Relaxed point defects in Sn2Ge9Si4 (C2221)

Each is one defect in a periodic cell, named by the atoms that it adds and removes. Nearby atoms may have rearranged, and its site needn't be the most stable one. Unless it was free, the lattice is the bulk crystal's, which may come from another functional.

Ge in place of one Si atom (Ge73Si31Sn16, charge -2), relaxed in r2SCAN+rVV10:
120
Lattice="11.2701 0 0 5.635 0 11.2228 2.8175 -22.3755 5.6114" pbc="T T T"
Sn 4.638 -1.315 0.396
Sn 10.253 -1.318 0.395
Ge 5.634 -5.552 1.399
Ge 11.271 -5.548 1.401
Ge 2.824 -2.875 1.392
Ge 8.458 -2.892 1.393
Sn 6.673 -1.315 2.407
Sn 12.291 -1.317 2.413
Ge 4.215 -9.773 2.812
Ge 9.848 -9.769 2.82
Ge 7.02 -7.049 2.781
Ge 12.655 -7.049 2.778
Si 4.183 -4.242 2.846
Si 9.812 -4.25 2.853
Ge 8.47 -16.818 4.235
Si 5.61 -13.985 4.183
Si 11.292 -13.998 4.225
Ge 2.819 -11.213 4.212
Ge 8.455 -11.222 4.214
Si 5.633 -8.41 4.204
Si 11.267 -8.402 4.208
Ge 2.814 -5.67 4.195
Ge 8.444 -5.671 4.203
Ge 5.641 -2.886 4.197
Ge 11.261 -2.89 4.204
Ge 2.99 -17.058 4.363
Ge 12.759 -15.405 5.531
Ge 7.065 -15.307 5.58
Ge 4.238 -12.622 5.623
Ge 9.889 -12.627 5.625
Ge 7.056 -9.768 5.599
Ge 12.692 -9.762 5.598
Ge 4.247 -7.043 5.622
Ge 9.88 -7.04 5.626
Si 12.714 -4.255 5.552
Si 7.08 -4.249 5.561
Si 9.92 -18.13 5.68
Sn 4.614 -1.33 6.004
Sn 10.244 -1.348 6.037
Ge 5.016 -18.872 6.429
Ge 8.413 -19.496 6.969
Ge 14.015 -19.503 7.047
Ge 11.28 -16.676 7.015
Si 8.457 -13.972 7.016
Si 14.065 -13.988 6.988
Ge 5.636 -11.174 7.012
Ge 11.276 -11.17 7.012
Si 8.453 -8.401 7.011
Si 14.087 -8.397 7.009
Ge 5.634 -5.556 7.011
Ge 11.265 -5.549 7.011
Ge 8.439 -2.906 7.025
Ge 14.097 -2.916 6.995
Ge 5.673 -16.627 7.06
Sn 6.644 -1.321 8.009
Sn 12.316 -1.345 8.003
Si 7.034 -18.107 8.384
Si 12.602 -18.116 8.388
Ge 9.834 -15.335 8.449
Ge 15.459 -15.305 8.443
Ge 7.031 -12.617 8.408
Ge 12.672 -12.622 8.396
Ge 9.848 -9.77 8.422
Ge 15.486 -9.765 8.421
Ge 7.023 -7.044 8.397
Ge 12.652 -7.045 8.394
Si 15.456 -4.258 8.46
Si 9.819 -4.249 8.47
Sn 9.431 -21.016 8.822
Sn 14.972 -21.059 8.909
Ge 5.594 -19.474 9.764
Ge 14.084 -16.822 9.814
Si 5.634 -13.972 9.83
Si 11.269 -13.972 9.809
Ge 8.457 -11.216 9.82
Ge 14.097 -11.218 9.815
Si 5.636 -8.408 9.817
Si 11.268 -8.41 9.815
Ge 8.454 -5.669 9.824
Ge 14.085 -5.674 9.816
Ge 5.629 -2.89 9.814
Ge 11.279 -2.891 9.818
Ge 11.236 -19.466 9.852
Ge 8.493 -16.838 9.871
Sn 7.39 -21.026 10.803
Sn 12.989 -21.048 10.906
Ge 7.076 -15.324 11.205
Ge 12.699 -15.332 11.198
Ge 9.876 -12.624 11.238
Ge 15.516 -12.612 11.246
Ge 7.056 -9.773 11.209
Ge 12.695 -9.771 11.203
Ge 9.885 -7.048 11.241
Ge 15.522 -7.044 11.239
Si 12.723 -4.252 11.172
Si 7.085 -4.24 11.172
Si 9.92 -18.117 11.341
Si 15.544 -18.113 11.255
Ge 8.392 -19.462 12.617
Ge 14.109 -19.465 12.627
Ge 16.894 -16.693 12.609
Si 8.465 -13.983 12.641
Si 14.085 -13.973 12.626
Ge 11.276 -11.172 12.621
Ge 16.911 -11.171 12.635
Si 8.453 -8.408 12.621
Si 14.09 -8.406 12.621
Ge 11.284 -16.668 12.665
Si 12.677 -18.094 13.978
Si 7.024 -18.037 13.987
Ge 12.661 -12.62 14.018
Ge 18.307 -12.625 14.026
Ge 9.777 -15.383 14.103
Ge 15.475 -15.33 14.052
Sn 9.452 -21.016 14.416
Sn 15.186 -21.049 14.384
Ge 11.282 -19.473 15.368
Ge 16.92 -19.427 15.389
Sn 13.121 -21.068 16.298
Sn 18.702 -21.016 16.407
